Relaxed surfaces of Mo2O3 (Ia-3)

Miller indices refer to the conventional cell with roughly a = 9.9 Å. A slab's termination, or an adsorbate's site, needn't be the most stable one. Unless it was free, the lattice is the bulk crystal's, which may come from another functional.

A (111) slab (64 Mo and 96 O atoms, net moment 4 μB), relaxed in r2SCAN+U:
160
Lattice="14.0327 0 0 -7.0103 12.2958 0 0 0 25.3421" pbc="T T F"
O 6.987 10.184 7.433
O 12.432 0.943 7.473
O 1.735 0.898 7.576
O 1.504 6.989 7.816
O 8.874 7.216 7.827
O -1.841 7.259 7.783
O -3.712 9.865 7.821
O 0.26 10.041 7.834
O 3.485 10.426 7.785
O 8.893 0.683 7.911
O 3.234 3.886 7.917
O 0.419 3.881 8.028
Mo -0.219 5.935 8.177
Mo 3.439 6.038 8.185
Mo 2.054 9.01 8.212
Mo -1.755 9.319 8.161
Mo 7.022 12.121 8.281
Mo -1.383 2.778 8.429
Mo -3.486 6.115 8.363
Mo 5.257 9.43 8.369
Mo -3.79 11.893 8.401
Mo 0.124 12.002 8.407
Mo 10.817 0.051 8.508
Mo 1.814 2.595 8.541
Mo 8.485 9.189 8.487
Mo 7.379 6.163 8.642
Mo 8.731 2.507 8.68
Mo 4.913 3.124 8.698
O 6.674 1.854 8.836
O 8.922 4.67 8.823
O 5.451 5.195 8.784
O -1.961 4.711 8.85
O -1.868 11.37 8.924
O 3.85 8.023 8.953
O 3.625 1.487 9.202
O 10.783 2.157 9.166
O 6.699 8.114 9.159
O 0.06 1.67 9.398
O -5.435 11.144 9.402
O 5.43 11.236 9.356
O 0.083 6.032 10.2
O -1.609 8.853 10.163
O 1.52 8.873 10.198
O -3.485 6.279 10.429
O 0.31 11.928 10.467
O 1.922 3.038 10.611
O 8.56 2.704 10.736
O 5.228 3.111 10.737
O 3.25 5.61 10.683
O 7.321 5.867 10.692
O 8.987 8.716 10.726
O 3.155 12.043 10.704
Mo 6.744 1.643 11.012
Mo 9.086 4.771 10.992
Mo -1.723 5.12 10.962
Mo 5.274 5.212 10.975
Mo 3.196 7.708 11
Mo -1.503 10.864 10.991
Mo 10.506 1.793 11.239
Mo 7.059 7.961 11.242
Mo 3.54 1.809 11.281
Mo -0.023 7.895 11.261
Mo 1.731 10.673 11.412
Mo 4.962 11.145 11.412
Mo 0.274 1.905 11.457
Mo 1.511 4.963 11.519
Mo -3.201 8.095 11.475
Mo -5.239 10.714 11.451
O 12.428 0.958 11.728
O 6.745 10.02 11.72
O 1.917 0.512 11.774
O 5.121 0.47 11.823
O 10.855 3.849 11.791
O 5.109 7.22 11.752
O 3.499 9.594 11.936
O -0.335 3.908 11.966
O -3.196 10.184 12.001
O -1.604 6.856 12.294
O 1.595 6.961 12.316
O -0.085 9.819 12.263
O 5.434 4.756 13.026
O 8.632 4.86 13.048
O 7.114 1.898 13.079
O 10.225 1.533 13.341
O 3.53 2.123 13.406
O 7.364 7.808 13.376
O 1.908 11.246 13.519
O 0.284 1.696 13.623
O 1.919 4.496 13.59
O -3.826 7.867 13.551
O -5.399 10.759 13.615
O 5.112 11.204 13.569
Mo 5.517 6.753 13.823
Mo 2.067 0.571 13.93
Mo 5.297 1.043 13.93
Mo 12.268 1.002 13.891
Mo 10.23 3.621 13.867
Mo 6.755 9.811 13.885
Mo -0.031 3.755 14.1
Mo 7.052 3.821 14.081
Mo -3.477 9.923 14.103
Mo 3.489 9.907 14.061
Mo 3.833 4.008 14.342
Mo -2.058 6.946 14.35
Mo 0.285 10.074 14.33
Mo 8.532 0.852 14.351
Mo 1.755 6.504 14.367
Mo 8.752 6.596 14.38
O 12.075 3 14.617
O 1.8 8.606 14.605
O -1.531 9.012 14.606
O -3.137 11.969 14.638
O -0.292 5.849 14.65
O 3.779 6.107 14.659
O 5.107 8.678 14.731
O 10.514 5.437 14.913
O -0.291 12.085 14.875
O 5.509 2.843 15.144
O 6.946 5.684 15.142
O 8.638 2.863 15.179
O 12.464 0.573 15.94
O 6.969 10.046 15.944
O 1.599 0.48 15.986
O 3.404 10.229 16.14
O 0.33 3.602 16.184
O -3.754 9.56 16.176
O 8.897 0.346 16.418
O 3.179 3.693 16.389
O -1.893 7.047 16.519
O 8.989 7.005 16.492
O 0.355 9.862 16.506
O 1.578 6.521 16.558
Mo 2.116 8.592 16.644
Mo -0.35 5.553 16.7
Mo -1.702 9.209 16.662
Mo 5.215 9.122 16.801
Mo -3.788 11.665 16.834
Mo 12.577 2.527 16.856
Mo 8.412 8.938 16.913
Mo -0.105 12.011 16.935
Mo 3.809 12.119 16.941
Mo 1.772 2.287 16.973
Mo 10.515 5.601 16.979
Mo 4.975 2.707 17.13
Mo 7.029 11.891 17.061
Mo 8.784 2.397 17.181
Mo 3.59 5.678 17.157
Mo 7.247 5.781 17.165
O 6.609 7.835 17.314
O 3.795 7.83 17.426
O -1.864 11.033 17.432
O 6.768 1.676 17.508
O 10.741 1.851 17.522
O -1.845 4.5 17.515
O 5.525 4.728 17.526
O 3.543 1.29 17.557
O 8.87 4.458 17.559
O 5.294 10.818 17.766
O 0.042 1.533 17.909
O -5.404 10.773 17.869

A (332) slab (80 Mo and 120 O atoms, net moment 2 μB), relaxed in r2SCAN+U with the first 80 atoms held:
200
Lattice="14.1599 0 0 0.1192 16.4767 0 0 0 26.182" pbc="T T F"
Mo 5.096 3.964 11.028
Mo 12.13 3.984 10.986
O 5.341 16.247 10.99
Mo 7.091 0.735 11.105
Mo 1.81 3.526 11.067
O 14.192 4.668 11.144
O 8.499 7.811 11.129
O 13.968 12.782 11.056
O 12.114 15.742 11.067
O 8.848 15.773 11.082
O 5.233 7.685 11.171
O 3.284 5.095 11.342
O 10.787 13.173 11.29
Mo 3.291 0.64 11.361
Mo 10.371 0.64 11.361
O 10.073 4.583 11.433
O 3.416 12.661 11.381
Mo 13.651 0.545 11.618
O 12.013 1.983 11.641
O 12.361 9.946 11.594
O 1.468 10.072 11.552
O 6.669 13.089 11.579
O 1.359 1.51 11.732
O 8.746 2.014 11.656
O 6.892 4.974 11.667
Mo 1.605 13.792 11.695
Mo 8.73 13.772 11.737
Mo 4.891 14.23 11.656
O 4.937 10.307 12.002
Mo 10.707 11.205 12.186
Mo 12.522 13.989 12.163
O 3.057 15.21 12.267
O 13.601 7.122 12.355
Mo 6.889 11.118 12.427
Mo 13.969 11.118 12.427
O 0.178 15.114 12.499
O 10.722 7.025 12.587
Mo 1.257 8.246 12.691
Mo 3.072 11.03 12.668
O 8.842 11.928 12.851
O 12.301 4.249 13.121
Mo 5.049 8.463 13.117
O 6.768 0.784 13.187
O 4.914 3.744 13.198
O 1.647 3.776 13.213
Mo 14.169 5.214 13.236
Mo 8.888 8.005 13.198
Mo 12.174 8.443 13.159
O 7.11 9.147 13.275
O 12.311 12.164 13.302
O 1.418 12.29 13.26
O 3.587 1.175 13.421
O 10.375 0.664 13.512
Mo 3.289 5.119 13.492
Mo 10.369 5.119 13.492
O 10.363 9.574 13.473
O 2.992 9.063 13.564
O 13.628 1.091 13.71
Mo 6.569 5.024 13.749
O 5.28 14.425 13.725
O 8.546 14.551 13.683
Mo 8.564 1.795 13.826
Mo 11.85 2.233 13.787
O 1.665 6.493 13.787
O 4.931 6.462 13.772
O 13.971 9.453 13.798
Mo 1.53 1.775 13.868
O 8.438 5.989 13.863
O 12.016 14.786 14.133
Mo 5.321 1.992 14.294
Mo 3.625 15.684 14.317
O 10.016 3.213 14.398
O 6.52 11.601 14.486
O 7.137 3.116 14.63
Mo 6.888 15.597 14.558
Mo 13.968 15.597 14.558
O 3.641 11.504 14.718
Mo 8.335 12.725 14.822
Mo 10.151 15.509 14.799
O 1.76 16.407 14.982
O 1.35 0.954 7.521
O 12.241 0.957 7.713
O 4.958 1.399 7.993
Mo 6.853 2.366 8.21
Mo 13.954 2.117 8.315
Mo 10.741 2.356 8.436
O 10.828 14.59 8.418
Mo 2.932 1.945 8.491
O 13.637 14.59 8.538
O 8.905 2.96 8.654
Mo 1.274 15.724 8.729
O 12.53 11.61 8.756
O 12.367 3.362 8.935
O 1.75 11.261 8.916
Mo 12.224 15.904 8.892
Mo 5.208 16.118 8.935
O 1.444 3.21 8.98
O 5.083 11.337 8.998
Mo 10.542 12.537 9.016
Mo 0.122 12.608 9.04
O 6.985 8.37 9.052
Mo 9.06 15.384 9.05
O 7.269 16.474 9.054
O 3.008 0.037 9.334
O 10.254 0.579 9.259
O 3.658 8.69 9.276
Mo 3.392 12.462 9.315
O 13.83 8.629 9.462
O 1.845 13.933 9.534
O 5.001 13.99 9.49
O 13.899 0.497 9.565
O 5.244 5.48 9.557
O 8.672 5.709 9.61
O 10.595 8.23 9.581
Mo 12.049 9.767 9.566
Mo 6.586 12.514 9.585
O 8.54 13.415 9.587
Mo 1.755 9.291 9.664
Mo 8.737 9.312 9.784
Mo 5.463 9.494 9.955
O 10.172 10.749 10.12
O 12.016 5.942 10.176
Mo 3.69 6.764 10.188
O 6.538 2.639 10.262
Mo 6.874 6.645 10.254
Mo 13.888 6.769 10.355
O 7.279 10.674 10.395
O 3.627 2.524 10.503
Mo 8.349 3.81 10.544
Mo 10.168 6.554 10.508
O 1.767 7.41 10.741
O 13.849 5.25 15.303
O 11.964 8.248 15.326
O 5.197 8.738 15.256
Mo 1.817 12.469 15.339
Mo 5.1 12.9 15.313
Mo 12.115 12.949 15.26
O 8.359 0.279 15.401
O 8.696 8.204 15.381
Mo 7.086 9.658 15.386
O 14.157 13.581 15.411
O 5.127 0.136 15.455
O 10.595 5.731 15.493
O 3.332 5.121 15.598
O 3.306 14.062 15.628
Mo 3.235 9.611 15.654
Mo 10.344 9.582 15.655
O 10.059 13.551 15.711
O 1.208 2.51 15.831
O 12.168 2.548 15.815
Mo 4.669 6.746 15.809
O 1.326 10.512 15.785
O 6.465 5.582 15.897
Mo 8.524 6.129 15.919
Mo 13.663 9.541 15.917
O 8.734 10.935 15.867
O 12.017 10.963 15.913
O 6.905 13.951 15.943
Mo 1.486 6.26 15.963
Mo 12.424 6.456 16.165
O 4.783 2.79 16.254
O 2.908 7.628 16.314
O 0.116 7.573 16.378
Mo 10.492 3.752 16.471
O 13.514 16.021 16.582
Mo 2.886 3.38 16.661
Mo 13.786 3.603 16.711
Mo 6.711 3.563 16.917
O 10.662 15.927 16.862
Mo 1.047 0.716 17.023
O 8.696 4.441 17.012
Mo 11.934 0.948 17.09
O 1.355 4.793 17.228
Mo 4.846 0.909 17.35
O 10.085 2.026 17.308
O 12.022 4.657 17.289
Mo 8.625 0.463 17.423
O 4.849 12.835 17.438
O 12.279 13.277 17.388
Mo 14.242 14.174 17.396
O 6.881 9.798 17.461
O 1.714 12.742 17.495
O 2.87 1.509 17.598
O 6.864 1.497 17.638
O 10.325 9.717 17.724
O 3.586 10.25 17.663
Mo 10.224 14.021 17.73
Mo 3.288 14.264 17.693
O 13.641 1.87 17.882
O 13.628 10.267 17.928
Mo 5.385 10.955 17.971
Mo 8.602 10.991 17.954
Mo 11.762 11.202 17.964
Mo 6.56 14.077 17.972
O 1.562 15.366 17.992
O 4.929 15.451 18.124
Mo 1.475 10.715 18.17
O 8.418 14.996 18.184
O 7.09 12.174 18.579
O 10.102 12.215 18.683
